Relaxed structures from a DFT study of the bcc W(001) / 8.3 O atoms per nm² / bcc W(001) junction

They can include metastable forms and reference structures, such as a clean host or a free molecule. Learned potentials proposed many of the starting structures, and made any amorphous part.

The stack (O5W81), relaxed in r2SCAN under constraints:
86
Lattice="7.0861 0 0 2.8344 8.5033 0 0 0 35" pbc="T T F"
W 4.96 0.709 6.5
W 0.709 2.126 6.5
W 3.543 3.543 6.5
W 6.377 4.96 6.5
W 2.126 6.377 6.5
W 4.96 7.795 6.5
W 0 0 8.084
W 2.834 1.417 8.084
W 5.669 2.834 8.084
W 1.417 4.252 8.084
W 4.252 5.669 8.084
W 7.086 7.086 8.084
W 4.96 0.709 9.669
W 0.709 2.126 9.669
W 3.543 3.543 9.669
W 6.377 4.96 9.669
W 2.126 6.377 9.669
W 4.96 7.795 9.669
W 5.674 2.839 11.249
W 1.417 4.25 11.242
W 4.253 5.672 11.244
W 2.836 8.495 11.248
W 2.823 1.414 11.257
W 7.082 7.078 11.252
W 4.953 0.714 12.772
W 0.705 2.108 12.824
W 3.547 3.552 12.819
W 6.394 4.966 12.825
W 2.13 6.379 12.817
W 4.959 7.801 12.858
W 7.057 0.029 14.413
W 5.605 2.789 14.443
W 1.428 4.203 14.386
W 4.269 5.652 14.394
W 7.073 7.147 14.426
W 2.959 1.467 14.499
O 4.337 1.978 15.832
W 0.703 2.095 15.924
W 6.41 4.932 15.919
W 2.199 6.23 15.925
O 8.31 8.03 15.949
W 4.912 7.847 16.027
O 3.58 3.771 17.317
W 5.435 2.747 17.395
W 1.471 4.219 17.511
W 4.244 5.662 17.506
W 7.097 6.931 17.536
O 3.268 0.18 17.608
O 1.827 2.257 17.553
W 9.688 8.451 17.551
W 4.764 0.697 19.1
W 7.655 2.002 19.072
W 6.344 4.888 19.092
W 9.162 6.331 19.132
W 4.873 7.807 19.076
W 3.509 3.476 19.292
W 5.584 2.764 20.708
W 8.423 4.172 20.7
W 4.184 5.605 20.701
W 6.995 7.023 20.692
W 9.816 8.444 20.698
W 2.722 1.36 20.771
W 4.874 0.639 22.282
W 7.696 2.065 22.285
W 3.462 3.485 22.331
W 6.296 4.904 22.284
W 9.127 6.313 22.282
W 4.868 7.729 22.286
W 2.747 1.352 23.868
W 5.581 2.769 23.868
W 8.416 4.187 23.868
W 4.164 5.604 23.868
W 6.998 7.021 23.868
W 9.833 8.438 23.868
W 4.873 0.644 25.453
W 7.707 2.061 25.453
W 3.455 3.478 25.453
W 6.29 4.895 25.453
W 9.124 6.312 25.453
W 4.873 7.73 25.453
W 2.747 1.352 27.037
W 5.581 2.769 27.037
W 8.416 4.187 27.037
W 4.164 5.604 27.037
W 6.998 7.021 27.037
W 9.833 8.438 27.037

The stack (O5W87), relaxed in r2SCAN under constraints:
92
Lattice="7.0861 0 0 2.8344 8.5033 0 0 0 35" pbc="T T F"
W 4.96 0.709 6.5
W 0.709 2.126 6.5
W 3.543 3.543 6.5
W 6.377 4.96 6.5
W 2.126 6.377 6.5
W 4.96 7.795 6.5
W 0 0 8.084
W 2.834 1.417 8.084
W 5.669 2.834 8.084
W 1.417 4.252 8.084
W 4.252 5.669 8.084
W 7.086 7.086 8.084
W 4.96 0.709 9.669
W 0.709 2.126 9.669
W 3.543 3.543 9.669
W 6.377 4.96 9.669
W 2.126 6.377 9.669
W 4.96 7.795 9.669
W 4.253 5.669 11.246
W 7.083 0.006 11.255
W 2.833 1.418 11.258
W 5.668 2.833 11.256
W 1.416 4.248 11.258
W 7.086 7.09 11.25
W 4.954 0.711 12.824
W 7.788 2.124 12.847
W 3.549 3.544 12.796
W 6.387 4.961 12.798
W 2.128 6.379 12.801
W 4.948 7.793 12.803
W 2.808 1.42 14.441
W 5.676 2.838 14.441
W 4.262 5.67 14.41
W 7.092 7.092 14.427
W 7.071 0.001 14.457
W 1.423 4.244 14.454
W 3.543 3.469 15.843
W 4.946 7.848 15.846
W 6.424 4.957 15.893
W 2.191 6.342 15.853
W 4.921 0.724 16.026
W 7.714 2.124 16.153
W 0.078 0.088 17.81
W 2.724 1.53 17.81
O 3.386 3.613 17.809
W 8.423 4.15 17.81
O 6.553 5.199 17.809
O 2.248 6.132 17.81
O 4.946 7.871 17.81
O 8.019 8.404 17.81
W 7.714 2.124 19.466
W 4.921 0.724 19.594
W 6.424 4.957 19.726
W 3.544 3.469 19.776
W 2.191 6.342 19.766
W 4.946 7.848 19.773
W 7.071 0.001 21.162
W 2.808 1.42 21.179
W 5.676 2.838 21.179
W 1.423 4.244 21.166
W 4.262 5.67 21.21
W 7.092 7.092 21.193
W 4.954 0.711 22.795
W 7.789 2.124 22.773
W 3.549 3.544 22.823
W 6.387 4.962 22.822
W 2.128 6.379 22.819
W 4.949 7.793 22.816
W 7.084 0.006 24.365
W 2.833 1.419 24.361
W 5.668 2.833 24.364
W 1.416 4.248 24.362
W 4.253 5.669 24.374
W 7.086 7.09 24.37
W 4.961 0.709 25.951
W 0.709 2.126 25.951
W 3.543 3.544 25.951
W 6.378 4.961 25.951
W 2.126 6.378 25.951
W 4.961 7.795 25.951
W 0 0.001 27.535
W 2.835 1.418 27.535
W 5.669 2.835 27.535
W 1.418 4.252 27.535
W 4.252 5.669 27.535
W 7.086 7.087 27.535
W 4.961 0.709 29.12
W 0.709 2.126 29.12
W 3.543 3.544 29.12
W 6.378 4.961 29.12
W 2.126 6.378 29.12
W 4.961 7.795 29.12

One of the parted halves (W39), relaxed in r2SCAN with the first 18 atoms held:
39
Lattice="7.0861 0 0 2.8344 8.5033 0 0 0 35" pbc="T T F"
W 4.96 0.709 6.5
W 0.709 2.126 6.5
W 3.543 3.543 6.5
W 6.377 4.96 6.5
W 2.126 6.377 6.5
W 4.96 7.795 6.5
W 0 0 8.084
W 2.834 1.417 8.084
W 5.669 2.834 8.084
W 1.417 4.252 8.084
W 4.252 5.669 8.084
W 7.086 7.086 8.084
W 4.96 0.709 9.669
W 0.709 2.126 9.669
W 3.543 3.543 9.669
W 6.377 4.96 9.669
W 2.126 6.377 9.669
W 4.96 7.795 9.669
W 2.835 1.404 11.238
W 5.664 2.816 11.247
W 8.508 4.27 11.247
W 4.251 5.682 11.238
W 7.087 7.093 11.233
W 2.833 8.496 11.233
W 0.719 2.12 12.812
W 3.543 3.543 12.794
W 6.367 4.966 12.812
W 4.962 0.677 12.858
W 9.21 6.409 12.858
W 4.96 7.795 12.866
W 0.069 0.126 14.339
W 7.017 6.96 14.339
W 2.869 1.478 14.391
W 5.663 2.817 14.42
W 8.508 4.269 14.42
W 4.217 5.607 14.391
W 0.785 2.252 15.782
W 3.542 3.543 15.772
W 6.301 4.834 15.782

One of the parted halves (O5W42), relaxed in r2SCAN with the first 18 atoms held:
47
Lattice="7.0861 0 0 2.8344 8.5033 0 0 0 35" pbc="T T F"
W 7.085 0.004 23.79
W 2.833 1.422 23.79
W 5.667 2.839 23.79
W 8.502 4.256 23.79
W 4.25 5.673 23.79
W 7.085 7.091 23.79
W 4.959 0.713 25.374
W 7.793 2.13 25.374
W 3.542 3.547 25.374
W 6.376 4.965 25.374
W 9.21 6.382 25.374
W 4.959 7.799 25.374
W 7.085 0.004 26.959
W 2.833 1.422 26.959
W 5.667 2.839 26.959
W 8.502 4.256 26.959
W 4.25 5.673 26.959
W 7.085 7.091 26.959
O 3.479 0.093 16.095
O 2.192 2.751 16.093
O 5.072 4.306 16.222
O 3.431 7.045 16.223
W 1.572 3.901 17.375
W 4.252 5.679 17.418
W 6.923 7.439 17.376
W 2.842 1.424 17.458
W 5.567 3.035 17.511
O 7.792 5.671 17.495
W 2.923 8.314 17.515
W 4.977 0.719 19.046
W 7.776 2.121 19.043
W 3.537 3.561 19.061
W 6.384 4.979 19.089
W 9.201 6.367 19.086
W 4.961 7.787 19.061
W 2.833 1.422 20.632
W 8.491 4.236 20.646
W 4.25 5.673 20.636
W 7.094 7.11 20.646
W 5.679 2.85 20.656
W 9.907 8.496 20.657
W 4.962 0.715 22.217
W 7.789 2.128 22.216
W 3.542 3.546 22.208
W 6.383 4.964 22.217
W 9.203 6.383 22.216
W 4.958 7.801 22.208

One of the parted halves (O2W41), relaxed in r2SCAN with the first 18 atoms held:
43
Lattice="7.0861 0 0 2.8344 8.5033 0 0 0 35" pbc="T T F"
W 4.96 0.709 6.5
W 0.709 2.126 6.5
W 3.543 3.543 6.5
W 6.377 4.96 6.5
W 2.126 6.377 6.5
W 4.96 7.795 6.5
W 0 0 8.084
W 2.834 1.417 8.084
W 5.669 2.834 8.084
W 1.417 4.252 8.084
W 4.252 5.669 8.084
W 7.086 7.086 8.084
W 4.96 0.709 9.669
W 0.709 2.126 9.669
W 3.543 3.543 9.669
W 6.377 4.96 9.669
W 2.126 6.377 9.669
W 4.96 7.795 9.669
W 2.834 1.414 11.239
W 7.083 7.088 11.25
W 2.835 8.497 11.247
W 5.674 2.836 11.254
W 1.423 4.256 11.252
W 4.249 5.666 11.256
W 4.969 0.71 12.813
W 0.736 2.127 12.783
W 3.55 3.543 12.847
W 6.363 4.957 12.806
W 9.207 6.377 12.836
W 4.94 7.79 12.826
W 7.081 0.031 14.395
W 2.842 1.37 14.425
W 5.696 2.843 14.414
W 1.457 4.224 14.439
W 7.058 7.063 14.382
W 4.211 5.697 14.455
W 0.772 2.168 15.779
W 6.362 4.966 15.831
W 3.612 3.419 15.901
W 5.063 0.697 15.959
W 8.907 6.569 15.978
O 4.525 5.072 16.6
O 8.411 7.897 17.291

One of the parted halves (O3W40), relaxed in r2SCAN with the first 18 atoms held:
43
Lattice="7.0861 0 0 2.8344 8.5033 0 0 0 35" pbc="T T F"
W 7.085 0.004 23.79
W 2.833 1.422 23.79
W 5.667 2.839 23.79
W 8.502 4.256 23.79
W 4.25 5.673 23.79
W 7.085 7.091 23.79
W 4.959 0.713 25.374
W 7.793 2.13 25.374
W 3.542 3.547 25.374
W 6.376 4.965 25.374
W 9.21 6.382 25.374
W 4.959 7.799 25.374
W 7.085 0.004 26.959
W 2.833 1.422 26.959
W 5.667 2.839 26.959
W 8.502 4.256 26.959
W 4.25 5.673 26.959
W 7.085 7.091 26.959
O 4.057 2.065 16.176
O 3.447 7.013 16.296
W 5.323 2.716 17.421
W 3.006 8.376 17.549
W 2.847 1.432 17.592
O 7.085 3.645 17.636
W 4.151 5.746 17.623
W 7.792 2.185 18.935
W 6.344 4.943 19.035
W 4.963 0.691 19.052
W 3.494 3.549 19.065
W 5.002 7.795 19.085
W 2.172 6.381 19.16
W 0.017 0.014 20.626
W 5.648 2.845 20.603
W 7.091 7.069 20.644
W 2.834 1.422 20.654
W 8.485 4.257 20.659
W 4.254 5.668 20.665
W 4.959 0.71 22.216
W 7.789 2.13 22.197
W 3.535 3.543 22.206
W 6.372 4.965 22.224
W 9.211 6.384 22.235
W 4.966 7.799 22.212

One of the parted halves (O3W41), relaxed in r2SCAN with the first 18 atoms held:
44
Lattice="7.0861 0 0 2.8344 8.5033 0 0 0 35" pbc="T T F"
W 4.96 0.709 6.5
W 0.709 2.126 6.5
W 3.543 3.543 6.5
W 6.377 4.96 6.5
W 2.126 6.377 6.5
W 4.96 7.795 6.5
W 0 0 8.084
W 2.834 1.417 8.084
W 5.669 2.834 8.084
W 1.417 4.252 8.084
W 4.252 5.669 8.084
W 7.086 7.086 8.084
W 4.96 0.709 9.669
W 0.709 2.126 9.669
W 3.543 3.543 9.669
W 6.377 4.96 9.669
W 2.126 6.377 9.669
W 4.96 7.795 9.669
W 2.837 1.414 11.231
W 5.676 2.837 11.246
W 2.839 8.498 11.244
W 1.423 4.257 11.256
W 4.249 5.664 11.256
W 7.085 7.085 11.251
W 4.98 0.707 12.801
W 0.734 2.129 12.8
W 6.36 4.959 12.804
W 9.206 6.381 12.835
W 4.933 7.773 12.823
W 3.555 3.55 12.87
W 7.09 0.024 14.384
W 2.866 1.362 14.353
W 5.703 2.849 14.385
W 1.457 4.238 14.416
W 7.046 7.068 14.384
W 4.201 5.68 14.48
W 6.348 4.862 15.83
W 5.082 0.764 15.937
W 0.848 2.226 15.919
W 8.903 6.613 15.97
W 3.497 3.319 16.08
O 4.497 5.027 16.552
O 2.144 2.625 17.274
O 8.463 7.959 17.269

One of the parted halves (O2W40), relaxed in r2SCAN with the first 18 atoms held:
42
Lattice="7.0861 0 0 2.8344 8.5033 0 0 0 35" pbc="T T F"
W 7.085 0.004 23.79
W 2.833 1.422 23.79
W 5.667 2.839 23.79
W 8.502 4.256 23.79
W 4.25 5.673 23.79
W 7.085 7.091 23.79
W 4.959 0.713 25.374
W 7.793 2.13 25.374
W 3.542 3.547 25.374
W 6.376 4.965 25.374
W 9.21 6.382 25.374
W 4.959 7.799 25.374
W 7.085 0.004 26.959
W 2.833 1.422 26.959
W 5.667 2.839 26.959
W 8.502 4.256 26.959
W 4.25 5.673 26.959
W 7.085 7.091 26.959
O 3.535 6.973 16.257
O 4.642 1.266 16.823
W 3.116 8.351 17.501
W 2.819 1.384 17.637
W 5.521 2.88 17.631
W 4.249 5.721 17.599
W 4.986 0.677 18.997
W 7.751 2.177 19.018
W 3.488 3.548 19.026
W 6.339 4.996 19.094
W 2.204 6.378 19.14
W 5.014 7.831 19.083
W 0.015 0.011 20.616
W 5.65 2.839 20.614
W 8.466 4.258 20.632
W 7.115 7.089 20.634
W 2.835 1.43 20.652
W 4.255 5.665 20.656
W 4.961 0.716 22.196
W 7.792 2.133 22.212
W 3.533 3.546 22.201
W 6.381 4.964 22.238
W 9.212 6.385 22.233
W 4.973 7.8 22.209

One of the parted halves (O2W41), relaxed in r2SCAN with the first 18 atoms held:
43
Lattice="7.0861 0 0 2.8344 8.5033 0 0 0 35" pbc="T T F"
W 4.96 0.709 6.5
W 0.709 2.126 6.5
W 3.543 3.543 6.5
W 6.377 4.96 6.5
W 2.126 6.377 6.5
W 4.96 7.795 6.5
W 0 0 8.084
W 2.834 1.417 8.084
W 5.669 2.834 8.084
W 1.417 4.252 8.084
W 4.252 5.669 8.084
W 7.086 7.086 8.084
W 4.96 0.709 9.669
W 0.709 2.126 9.669
W 3.543 3.543 9.669
W 6.377 4.96 9.669
W 2.126 6.377 9.669
W 4.96 7.795 9.669
W 2.836 1.413 11.245
W 5.673 2.831 11.249
W 8.499 4.255 11.249
W 4.25 5.673 11.245
W 0.006 0.001 11.258
W 7.08 7.085 11.258
W 4.973 0.686 12.788
W 0.726 2.124 12.824
W 3.543 3.543 12.834
W 6.36 4.963 12.824
W 9.199 6.401 12.788
W 4.96 7.795 12.838
W 2.849 1.404 14.407
W 5.668 2.808 14.386
W 8.504 4.279 14.386
W 4.237 5.682 14.406
W 0.007 0.003 14.463
W 7.078 7.085 14.463
W 5.014 0.697 15.769
W 9.155 6.391 15.768
W 0.906 2.368 15.983
W 6.181 4.72 15.982
W 3.544 3.544 16.063
O 2.144 2.844 17.31
O 4.942 4.242 17.31

One of the parted halves (O3W40), relaxed in r2SCAN with the first 18 atoms held:
43
Lattice="7.0861 0 0 2.8344 8.5033 0 0 0 35" pbc="T T F"
W 7.085 0.004 23.79
W 2.833 1.422 23.79
W 5.667 2.839 23.79
W 8.502 4.256 23.79
W 4.25 5.673 23.79
W 7.085 7.091 23.79
W 4.959 0.713 25.374
W 7.793 2.13 25.374
W 3.542 3.547 25.374
W 6.376 4.965 25.374
W 9.21 6.382 25.374
W 4.959 7.799 25.374
W 7.085 0.004 26.959
W 2.833 1.422 26.959
W 5.667 2.839 26.959
W 8.502 4.256 26.959
W 4.25 5.673 26.959
W 7.085 7.091 26.959
O 1.52 0.759 16.206
O 5.909 4.711 17.014
O 2.631 6.676 17.031
W 0.179 0.139 17.45
W 2.737 1.38 17.594
W 5.673 2.795 17.637
W 4.263 5.67 17.583
W 4.945 0.698 19.035
W 3.531 3.558 19.026
W 7.802 2.158 19.097
W 6.388 4.965 19.107
W 2.135 6.404 19.088
W 4.997 7.791 19.073
W 5.646 2.841 20.64
W 8.495 4.282 20.625
W 4.246 5.667 20.631
W 7.113 7.08 20.613
W 2.839 8.499 20.605
W 2.84 1.423 20.662
W 4.959 0.703 22.218
W 7.794 2.136 22.219
W 3.542 3.55 22.205
W 6.377 4.965 22.227
W 2.127 6.382 22.233
W 4.963 7.795 22.201

One of the parted halves (O3W41), relaxed in r2SCAN with the first 18 atoms held:
44
Lattice="7.0861 0 0 2.8344 8.5033 0 0 0 35" pbc="T T F"
W 4.96 0.709 6.5
W 0.709 2.126 6.5
W 3.543 3.543 6.5
W 6.377 4.96 6.5
W 2.126 6.377 6.5
W 4.96 7.795 6.5
W 0 0 8.084
W 2.834 1.417 8.084
W 5.669 2.834 8.084
W 1.417 4.252 8.084
W 4.252 5.669 8.084
W 7.086 7.086 8.084
W 4.96 0.709 9.669
W 0.709 2.126 9.669
W 3.543 3.543 9.669
W 6.377 4.96 9.669
W 2.126 6.377 9.669
W 4.96 7.795 9.669
W 0.004 0 11.242
W 2.836 1.413 11.246
W 5.663 2.832 11.244
W 4.255 5.682 11.235
W 7.09 7.095 11.246
W 1.419 4.25 11.26
W 4.952 0.687 12.829
W 0.716 2.101 12.815
W 3.531 3.534 12.837
W 6.378 4.985 12.784
W 9.213 6.389 12.822
W 4.975 7.822 12.848
W 5.672 2.839 14.327
W 1.441 4.262 14.396
W 4.298 5.682 14.367
W 7.079 7.092 14.449
W 2.865 8.452 14.393
W 2.803 1.441 14.458
W 6.415 4.844 15.842
W 5.067 0.737 15.863
W 7.464 2.201 15.942
W 2.132 6.312 15.912
W 3.517 3.76 16.092
O 3.487 1.79 16.529
O 7.034 3.525 17.231
O 2.891 5.109 17.253

One of the parted halves (O2W40), relaxed in r2SCAN with the first 18 atoms held:
42
Lattice="7.0861 0 0 2.8344 8.5033 0 0 0 35" pbc="T T F"
W 7.085 0.004 23.79
W 2.833 1.422 23.79
W 5.667 2.839 23.79
W 8.502 4.256 23.79
W 4.25 5.673 23.79
W 7.085 7.091 23.79
W 4.959 0.713 25.374
W 7.793 2.13 25.374
W 3.542 3.547 25.374
W 6.376 4.965 25.374
W 9.21 6.382 25.374
W 4.959 7.799 25.374
W 7.085 0.004 26.959
W 2.833 1.422 26.959
W 5.667 2.839 26.959
W 8.502 4.256 26.959
W 4.25 5.673 26.959
W 7.085 7.091 26.959
O 5.909 4.754 16.971
O 2.596 6.591 16.972
W 5.689 2.857 17.613
W 4.252 5.672 17.565
W 9.902 8.49 17.613
W 2.834 1.419 17.708
W 4.958 0.712 19.038
W 0.711 2.129 19.038
W 3.533 3.534 19.025
W 4.97 7.81 19.026
W 6.389 4.969 19.098
W 9.2 6.376 19.097
W 0.009 0.001 20.627
W 5.659 2.84 20.626
W 8.486 4.261 20.619
W 4.251 5.672 20.62
W 7.102 7.084 20.62
W 2.834 1.421 20.679
W 4.957 0.706 22.217
W 7.796 2.136 22.217
W 3.542 3.552 22.203
W 6.377 4.965 22.226
W 9.211 6.38 22.226
W 4.959 7.794 22.204

One of the parted halves (OW41), relaxed in r2SCAN with the first 18 atoms held:
42
Lattice="7.0861 0 0 2.8344 8.5033 0 0 0 35" pbc="T T F"
W 4.96 0.709 6.5
W 0.709 2.126 6.5
W 3.543 3.543 6.5
W 6.377 4.96 6.5
W 2.126 6.377 6.5
W 4.96 7.795 6.5
W 0 0 8.084
W 2.834 1.417 8.084
W 5.669 2.834 8.084
W 1.417 4.252 8.084
W 4.252 5.669 8.084
W 7.086 7.086 8.084
W 4.96 0.709 9.669
W 0.709 2.126 9.669
W 3.543 3.543 9.669
W 6.377 4.96 9.669
W 2.126 6.377 9.669
W 4.96 7.795 9.669
W 2.837 1.412 11.244
W 8.502 4.254 11.247
W 4.252 5.673 11.243
W 5.673 2.828 11.253
W 7.079 7.086 11.258
W 2.838 8.501 11.255
W 4.964 0.689 12.803
W 0.725 2.118 12.805
W 3.542 3.541 12.829
W 6.365 4.958 12.819
W 9.2 6.399 12.799
W 4.962 7.804 12.836
W 2.844 1.419 14.435
W 5.678 2.797 14.399
W 1.426 4.263 14.396
W 4.236 5.68 14.391
W 7.083 7.078 14.463
W 2.833 8.498 14.461
W 4.973 0.663 15.787
W 0.818 2.31 15.82
W 9.125 6.332 15.793
W 3.652 3.636 15.994
W 6.243 4.762 15.954
O 4.928 4.245 17.291

One of the parted halves (O4W40), relaxed in r2SCAN with the first 18 atoms held:
44
Lattice="7.0861 0 0 2.8344 8.5033 0 0 0 35" pbc="T T F"
W 7.085 0.004 23.79
W 2.833 1.422 23.79
W 5.667 2.839 23.79
W 8.502 4.256 23.79
W 4.25 5.673 23.79
W 7.085 7.091 23.79
W 4.959 0.713 25.374
W 7.793 2.13 25.374
W 3.542 3.547 25.374
W 6.376 4.965 25.374
W 9.21 6.382 25.374
W 4.959 7.799 25.374
W 7.085 0.004 26.959
W 2.833 1.422 26.959
W 5.667 2.839 26.959
W 8.502 4.256 26.959
W 4.25 5.673 26.959
W 7.085 7.091 26.959
O 1.516 0.77 16.164
O 4.806 1.187 16.932
O 5.954 4.766 17.064
O 2.537 6.601 17.064
W 3.156 8.488 17.439
W 2.79 1.33 17.519
W 5.52 2.894 17.566
W 4.242 5.677 17.605
W 3.517 3.554 19.014
W 4.993 7.804 19.049
W 4.967 0.683 19.061
W 7.788 2.163 19.052
W 6.392 4.996 19.138
W 2.138 6.369 19.125
W 0.006 0.006 20.595
W 2.836 1.424 20.64
W 5.641 2.841 20.614
W 8.478 4.276 20.632
W 4.249 5.669 20.648
W 7.119 7.087 20.632
W 4.962 0.713 22.216
W 7.793 2.133 22.209
W 3.54 3.55 22.196
W 6.376 4.964 22.238
W 9.213 6.385 22.239
W 4.965 7.797 22.201
